Relaxed crystal structures

PrTh (R-3m), relaxed in r2SCAN+D4:
{"group": "R-3m", "cell": {"a": 3.628, "c": 35.58}, "sites": [["Pr", "6c", 0, 0, 0.1213], ["Th", "6c", 0, 0, 0.2938]]}
